Relaxed structures: P63/mmc TiSe(10-10) on Fm-3m ScB12(100)

5 cells of TiSe(10-10) on 4 of ScB12(100), with [1-21-3] along [001]; the film is strained by −2.0% and −3.1% in the plane and +2.2% along its normal. The learned potential PET-MAD placed the film on the substrate, for up to three pairs of terminations. DFT then relaxed up to 6 Å on each side of the interface, with the rest of the substrate held and the rest of the film rigid, and the same atoms of each slab alone.

The interface (144 B, 12 Sc, 40 Se and 40 Ti atoms), relaxed in r2SCAN+rVV10:
236
Lattice="5.2314 5.2314 0 -10.4628 10.4628 0 0 0 35.84" pbc="T T F"
B -0.286 1.535 6.67
B -1.536 5.518 6.673
B 3.696 5.518 6.673
B -5.518 6.767 6.67
B -0.286 6.767 6.67
B -6.767 10.749 6.673
B -1.536 10.749 6.673
B -5.518 11.998 6.67
B -0.079 3.167 6.933
B -3.168 5.311 6.93
B 2.064 5.311 6.93
B -5.311 8.399 6.933
B -0.079 8.399 6.933
B -8.399 10.542 6.93
B -3.168 10.542 6.93
B -5.311 13.63 6.933
Sc -2.551 2.552 7.044
Sc -7.783 7.783 7.044
Sc -2.551 7.783 7.044
Sc -7.783 13.014 7.044
B 1.001 4.228 7.768
B -4.23 9.46 7.768
B 1.001 9.46 7.768
B -4.23 14.691 7.768
B -0.906 4.305 7.884
B -4.304 6.141 7.879
B 0.927 6.141 7.879
B -6.137 9.537 7.884
B -0.906 9.537 7.884
B -9.536 11.372 7.879
B -4.304 11.372 7.879
B -6.137 14.768 7.884
B -0.81 0.813 8.158
B -6.041 6.045 8.158
B -0.81 6.045 8.158
B -6.041 11.276 8.158
B -3.477 3.478 9.121
B 1.755 3.478 9.121
B -8.708 8.709 9.121
B -3.477 8.709 9.121
B -1.708 3.47 9.177
B -3.47 6.94 9.175
B 1.762 6.94 9.175
B -6.94 8.702 9.177
B -1.708 8.702 9.177
B -8.701 12.171 9.175
B -3.47 12.171 9.175
B -6.94 13.933 9.177
B -1.68 1.68 9.329
B -6.911 6.912 9.329
B -1.68 6.911 9.329
B -6.911 12.143 9.329
B 0.877 2.649 10.427
B -2.65 4.355 10.428
B 2.581 4.354 10.428
B -4.354 7.881 10.427
B 0.877 7.881 10.427
B -7.881 9.586 10.428
B -2.65 9.586 10.428
B -4.354 13.112 10.427
B -0.813 2.675 10.466
Sc 0.006 5.222 10.453
B -2.677 6.044 10.466
B 2.554 6.044 10.466
B -6.045 7.907 10.466
B -0.813 7.907 10.466
Sc -5.226 10.454 10.453
Sc 0.006 10.454 10.453
B -7.909 11.275 10.466
B -2.677 11.275 10.466
B -6.045 13.138 10.466
Sc -5.226 15.685 10.453
B -1.73 1.73 11.698
B 1.73 1.73 11.698
B -3.502 3.502 11.698
B -1.73 3.502 11.698
B 1.73 3.502 11.698
B 3.502 3.502 11.698
B -6.961 6.961 11.698
B -3.502 6.961 11.698
B -1.73 6.961 11.698
B 1.73 6.961 11.698
B -8.733 8.733 11.698
B -6.961 8.733 11.698
B -3.502 8.733 11.698
B -1.73 8.733 11.698
B -6.961 12.193 11.698
B -3.502 12.192 11.698
B 0.8 0.799 12.753
B 0.851 4.371 12.834
B 4.382 4.386 12.83
B -4.413 6.057 12.806
B -0.851 6.085 12.806
B -6.091 11.302 12.802
B 0.883 6.115 12.901
B 4.295 6.148 12.934
B -4.353 9.571 12.883
B -0.855 9.611 12.885
B -4.356 11.36 12.931
B -0.957 4.291 13.036
B -6.174 9.537 13.011
B 0.928 9.526 12.98
B -0.926 11.375 12.953
B -4.3 14.737 13.02
Sc 2.628 2.662 13.95
Sc 2.53 7.748 13.947
Sc -2.623 12.986 13.948
Sc -2.638 7.925 13.966
B 0.156 1.73 14.114
B 0.192 3.462 14.136
B 3.436 5.185 14.132
B -1.772 5.468 14.116
B -5.118 8.65 14.147
B -8.713 10.691 14.108
B 1.715 5.13 14.17
B -3.507 5.447 14.185
B -5.07 6.92 14.203
B -0.116 6.946 14.151
B -0.016 8.655 14.171
B -3.48 10.414 14.156
B -1.773 10.468 14.193
B -6.977 10.72 14.162
B -5.474 12.15 14.159
B -5.353 13.876 14.153
B -1.065 4.182 15.093
B -6.313 9.406 15.18
B -4.285 11.48 15.265
B 1.001 1.006 15.43
B 4.18 4.196 15.398
B 0.965 6.219 15.36
B -1.04 9.383 15.383
B -9.721 9.731 15.377
B -0.709 5.867 15.515
B 4.523 5.891 15.527
B -4.604 9.766 15.538
B 0.665 4.534 15.596
B -4.207 6.215 15.574
B 0.696 9.719 15.589
B -5.942 11.104 15.656
B -0.693 11.109 15.656
B -2.075 3.255 16.136
B -7.234 8.462 16.349
B -3.395 12.49 16.324
B -3.671 8.729 16.419
B -1.637 1.698 16.487
B 1.924 7.193 16.458
B -1.982 8.421 16.528
B -8.518 12.373 16.51
B -7.195 13.639 16.508
B -8.875 8.921 16.584
B -1.6 6.619 16.721
B -6.798 6.908 16.713
B 1.662 3.823 16.839
B -3.257 7.151 16.814
B 1.605 8.835 16.804
B -6.928 11.942 16.838
Ti 3.572 5.07 17.665
Ti -4.577 5.411 17.748
Ti -5.267 12.654 17.878
Se 0.66 2.472 18.115
Se -2.943 11.51 18.13
Ti -1.895 3.127 18.279
Se -0.7 5.444 18.272
Se -9.563 9.685 18.329
Se -1.206 8.947 18.412
Ti -3.733 9.049 18.493
Ti 0.779 7.45 18.75
Ti -7.19 8.624 18.878
Ti -7.856 11.471 18.901
Ti -2.568 6.68 19.209
Ti 1.439 4.476 19.328
Se -5.644 10.573 19.798
Se 2.873 6.445 19.948
Se -5.008 7.281 19.862
Se -3.573 4.381 20.027
Se -6.837 13.704 19.96
Se -3.217 13.262 21.019
Se -0.138 3.848 21.112
Se -0.968 7.057 21.122
Se -2.162 10.142 21.098
Se -9.417 11.181 21.056
Ti 1.143 5.893 21.917
Ti -3.217 7.961 21.855
Ti -7.286 10.076 21.902
Ti 2.032 2.887 21.983
Ti -2.166 5.046 22.103
Ti -6.337 7.01 22.077
Ti -0.033 9.169 22.132
Ti -1.016 1.697 22.208
Ti -4.21 11.197 22.158
Ti -5.253 14.338 22.169
Se 3.11 4.881 23.147
Se -4.23 5.998 23.144
Se 2.079 8.059 23.121
Se -5.243 9.084 23.09
Se -6.336 12.213 23.106
Se 0.513 2.305 24.1
Se -0.533 5.444 24.1
Se -1.58 8.583 24.1
Se -8.904 9.629 24.1
Se -2.626 11.722 24.1
Ti -1.54 3.366 25.165
Ti 1.517 4.383 25.165
Ti 4.738 5.458 25.165
Ti -2.586 6.505 25.165
Ti 0.47 7.521 25.165
Ti -6.854 8.568 25.165
Ti -3.633 9.643 25.165
Ti -0.576 10.66 25.165
Ti -7.9 11.706 25.165
Ti -4.679 12.782 25.165
Se -3.675 4.398 26.016
Se 2.603 6.49 26.016
Se -4.721 7.537 26.016
Se -5.768 10.675 26.016
Se -6.814 13.814 26.016
Se -0.012 3.878 27.279
Se -1.059 7.017 27.279
Se -2.105 10.156 27.279
Se -9.429 11.202 27.279
Se -3.151 13.295 27.279
Ti -1.248 1.723 27.955
Ti 2.271 2.895 27.96
Ti -2.295 4.862 27.955
Ti 1.225 6.034 27.96
Ti -6.099 7.08 27.96
Ti -3.341 8.001 27.955
Ti 0.178 9.172 27.96
Ti -7.146 10.219 27.96
Ti -4.387 11.14 27.955
Ti -5.433 14.279 27.955
Se 3.13 4.926 29.305
Se -4.194 5.972 29.305
Se 2.084 8.065 29.305
Se -5.24 9.111 29.305
Se -6.286 12.25 29.305

The strained slab of P63/mmc TiSe(10-10) alone (40 Se and 40 Ti atoms), relaxed in r2SCAN+rVV10:
80
Lattice="5.2314 5.2314 0 -10.4628 10.4628 0 0 0 25.6" pbc="T T F"
Se 0.422 2.32 7.113
Se -0.624 5.459 7.113
Se -1.67 8.598 7.113
Se -8.994 9.644 7.113
Se -2.716 11.737 7.113
Ti -1.537 3.413 8.39
Ti 1.334 4.366 8.393
Ti 4.74 5.505 8.39
Ti -2.584 6.551 8.39
Ti 0.288 7.505 8.393
Ti -7.036 8.551 8.393
Ti -3.63 9.69 8.39
Ti -0.758 10.644 8.393
Ti -8.082 11.69 8.393
Ti -4.676 12.829 8.39
Se -3.763 4.412 9.123
Se 2.515 6.505 9.123
Se -4.809 7.551 9.123
Se -5.856 10.69 9.123
Se -6.902 13.829 9.123
Se -0.103 3.888 10.315
Se -1.15 7.027 10.315
Se -2.196 10.165 10.315
Se -9.52 11.212 10.315
Se -3.242 13.304 10.315
Ti -1.186 1.783 11.182
Ti 2.027 2.854 11.178
Ti -2.232 4.922 11.182
Ti 0.981 5.993 11.178
Ti -6.343 7.04 11.178
Ti -3.278 8.061 11.182
Ti -0.066 9.132 11.178
Ti -7.39 10.178 11.178
Ti -4.324 11.2 11.182
Ti -5.371 14.339 11.182
Se 3.036 4.934 12.288
Se -4.288 5.981 12.288
Se 1.989 8.073 12.288
Se -5.335 9.119 12.288
Se -6.381 12.258 12.288
Se 0.421 2.321 13.278
Se -0.625 5.46 13.278
Se -1.671 8.598 13.278
Se -8.996 9.645 13.278
Se -2.718 11.737 13.278
Ti -1.632 3.381 14.343
Ti 1.425 4.398 14.343
Ti 4.646 5.474 14.343
Ti -2.678 6.52 14.343
Ti 0.379 7.537 14.343
Ti -6.945 8.583 14.343
Ti -3.724 9.659 14.343
Ti -0.668 10.675 14.343
Ti -7.992 11.722 14.343
Ti -4.771 12.798 14.343
Se -3.767 4.413 15.194
Se 2.511 6.506 15.194
Se -4.813 7.552 15.194
Se -5.859 10.691 15.194
Se -6.906 13.83 15.194
Se -0.104 3.893 16.457
Se -1.15 7.032 16.457
Se -2.197 10.171 16.457
Se -9.521 11.217 16.457
Se -3.243 13.31 16.457
Ti -1.34 1.739 17.133
Ti 2.179 2.91 17.138
Ti -2.386 4.878 17.133
Ti 1.133 6.049 17.138
Ti -6.191 7.095 17.138
Ti -3.433 8.016 17.133
Ti 0.087 9.188 17.138
Ti -7.237 10.234 17.138
Ti -4.479 11.155 17.133
Ti -5.525 14.294 17.133
Se 3.038 4.941 18.483
Se -4.285 5.988 18.483
Se 1.992 8.08 18.483
Se -5.332 9.127 18.483
Se -6.378 12.265 18.483

The interface (144 B, 12 Sc, 40 Se and 40 Ti atoms), relaxed in r2SCAN+rVV10:
236
Lattice="5.2314 5.2314 0 -10.4628 10.4628 0 0 0 35.84" pbc="T T F"
B -0.99 4.23 6.518
B -4.228 6.223 6.522
B 1.003 6.223 6.522
B -6.221 9.461 6.518
B -0.99 9.461 6.518
B -9.46 11.454 6.522
B -4.228 11.454 6.522
B -6.221 14.692 6.518
B -4.647 4.646 6.59
B 0.585 4.646 6.59
B -0.583 5.811 6.617
B 4.648 5.811 6.617
B -9.878 9.878 6.59
B -4.647 9.878 6.59
B -5.814 11.042 6.617
B -0.583 11.042 6.617
B -1.966 3.26 7.345
B -3.256 7.198 7.346
B 1.975 7.198 7.346
B -7.198 8.491 7.345
B -1.966 8.491 7.345
B -8.488 12.429 7.346
B -3.256 12.429 7.346
B -7.198 13.722 7.345
B -1.581 1.583 7.596
B -3.641 3.64 7.56
B 1.591 3.64 7.56
B -6.812 6.814 7.596
B -1.581 6.814 7.596
B -8.872 8.871 7.56
B -3.641 8.871 7.56
B -6.812 12.046 7.596
B 0.857 2.583 8.761
B -0.845 2.667 8.763
B -2.588 4.377 8.762
B 2.644 4.377 8.762
B -2.67 6.077 8.763
B 2.562 6.077 8.763
B -4.374 7.814 8.761
B 0.857 7.814 8.761
B -6.076 7.898 8.763
B -0.845 7.898 8.763
B -7.819 9.608 8.762
B -2.588 9.608 8.762
B -7.901 11.309 8.763
B -2.67 11.309 8.763
B -4.374 13.046 8.761
B -6.076 13.129 8.763
Sc 0.003 5.222 8.993
Sc -5.229 10.453 8.993
Sc 0.003 10.453 8.993
Sc -5.229 15.685 8.993
B -1.742 1.743 10.018
B 1.714 1.714 10.021
B -3.479 3.48 10.038
B -1.713 3.518 10.02
B 1.753 3.48 10.038
B 3.518 3.518 10.02
B -3.517 6.945 10.021
B 1.714 6.945 10.021
B -6.973 6.974 10.018
B -1.742 6.974 10.018
B -8.71 8.711 10.038
B -6.945 8.75 10.02
B -3.479 8.711 10.038
B -1.713 8.75 10.02
B -6.973 12.206 10.018
B -3.517 12.177 10.021
B -0.886 0.886 11.231
B 0.886 0.886 11.231
B -4.345 4.345 11.231
B -0.886 4.345 11.231
B 0.886 4.345 11.231
B 4.345 4.345 11.231
B -6.117 6.117 11.231
B -4.345 6.117 11.231
B -0.886 6.117 11.231
B 0.886 6.117 11.231
B -9.577 9.577 11.231
B -6.117 9.577 11.231
B -4.345 9.577 11.231
B -0.886 9.577 11.231
B -6.117 11.349 11.231
B -4.345 11.349 11.231
B -0.004 1.793 12.464
B 0.019 3.478 12.502
B -3.46 5.193 12.489
B -1.773 5.183 12.485
B 1.762 5.19 12.508
B 3.447 5.224 12.486
B -5.25 7.015 12.48
B 0.035 7.013 12.474
B -5.259 8.701 12.495
B 0.041 8.699 12.483
B -8.661 10.456 12.45
B -6.981 10.475 12.5
B -3.461 10.483 12.485
B -1.775 10.517 12.477
B -5.286 12.226 12.496
Sc -2.634 13.071 12.545
B -5.287 13.907 12.472
Sc -2.601 2.617 12.566
Sc 2.597 2.597 12.585
Sc -2.613 7.868 12.571
B -0.894 0.919 13.703
B 4.328 4.347 13.749
B -4.362 6.106 13.722
B -0.877 6.123 13.678
B -6.126 6.163 13.745
B -4.35 9.587 13.725
B -0.87 9.621 13.69
B -9.558 11.345 13.675
B -4.343 11.362 13.737
B -4.32 14.773 13.652
B -4.332 4.338 13.759
B -0.886 4.346 13.78
B 0.867 4.345 13.813
B 0.908 6.139 13.753
B -6.123 9.578 13.796
B -6.122 11.335 13.801
B -1.76 6.977 14.779
B -8.67 8.673 14.825
B -1.74 8.803 14.829
B -1.681 1.82 14.934
B -3.508 6.945 14.895
B -3.498 8.763 14.892
B -8.707 12.192 14.889
B 1.72 6.967 15.036
B -3.495 12.151 14.994
B 1.601 3.527 15.124
B 3.468 3.511 15.059
B -3.561 3.604 15.122
B -1.696 3.571 15.089
B -6.87 6.938 15.094
B -6.88 8.815 15.139
B -6.93 12.101 15.092
Sc -0.023 10.446 15.865
Sc -5.344 15.563 15.881
Sc -0.008 5.386 16.002
Sc -5.119 10.517 15.994
B -5.846 13.098 15.957
B -2.519 4.678 16.063
B -1.09 7.831 16.067
B 0.633 7.8 16.125
B -2.664 11.128 16.065
B 0.822 2.19 16.212
B 2.581 4.521 16.198
B 2.873 6.186 16.207
B -5.807 7.946 16.221
B -8.289 9.479 16.228
B -2.545 6.469 16.31
B -4.022 7.842 16.268
B -2.625 9.335 16.31
B -8.338 11.272 16.346
B -4.227 13.333 16.288
B -0.996 2.105 16.543
Ti -2.62 4.406 18.142
Se 0.988 7.34 18.142
Se -7.146 11.506 18.139
Se 2.116 4.029 18.183
Ti -1.848 7.981 18.161
Se -6.459 8.168 18.164
Ti -2.546 11.027 18.185
Ti 0.661 1.936 18.335
Ti -8.655 9.413 18.428
Se -0.069 10.197 18.438
Ti 3.267 6.311 18.524
Ti 0.076 5.221 19.316
Ti -4.408 7.178 19.274
Ti -5.33 10.277 19.366
Ti -6.293 13.466 19.409
Se -1.137 3.087 19.989
Se -3.09 9.306 20.029
Se -10.441 10.455 19.996
Se -4.024 12.467 19.989
Se -2.162 6.17 20.051
Se 2.465 2.5 21.121
Se 1.672 5.724 21.111
Se -6.98 9.803 21.138
Se -5.87 6.684 21.213
Se 0.475 8.789 21.19
Ti -5.788 11.973 21.895
Ti -4.752 8.804 21.954
Ti 0.421 3.717 22.071
Ti 3.705 4.543 22.051
Ti -3.72 5.676 22.119
Ti -0.518 6.627 22.077
Ti 2.57 7.824 22.249
Ti -1.591 9.84 22.304
Ti -8.941 10.866 22.299
Ti -2.664 12.97 22.32
Se -0.567 1.504 23.205
Se -1.621 4.653 23.224
Se -2.664 7.742 23.181
Se -3.762 10.863 23.197
Se -4.776 13.994 23.223
Se 2.066 4.105 24.187
Se 1.02 7.244 24.187
Se -6.304 8.291 24.187
Se -0.027 10.383 24.187
Se -7.351 11.429 24.187
Ti 1.059 2.027 25.252
Ti -3.208 4.09 25.253
Ti 0.013 5.166 25.252
Ti 3.07 6.182 25.253
Ti -4.254 7.229 25.253
Ti -1.033 8.305 25.252
Ti -8.357 9.351 25.252
Ti -5.301 10.368 25.253
Ti -2.079 11.444 25.252
Ti -6.347 13.506 25.253
Se -1.076 3.059 26.103
Se -2.122 6.198 26.103
Se -3.168 9.337 26.103
Se -4.214 12.476 26.103
Se -5.261 15.614 26.103
Se 1.541 5.678 27.366
Se -5.783 6.724 27.366
Se 0.494 8.817 27.366
Se -6.83 9.863 27.366
Se -7.876 13.002 27.366
Ti -2.454 2.602 28.047
Ti 0.305 3.523 28.042
Ti 3.824 4.695 28.047
Ti -3.5 5.741 28.047
Ti -0.741 6.662 28.042
Ti -4.546 8.88 28.047
Ti -1.788 9.801 28.042
Ti -9.112 10.847 28.042
Ti -5.593 12.019 28.047
Ti -2.834 12.94 28.042
Se -0.548 1.495 29.392
Se -1.594 4.633 29.392
Se -2.641 7.772 29.392
Se -3.687 10.911 29.392
Se -4.733 14.05 29.392
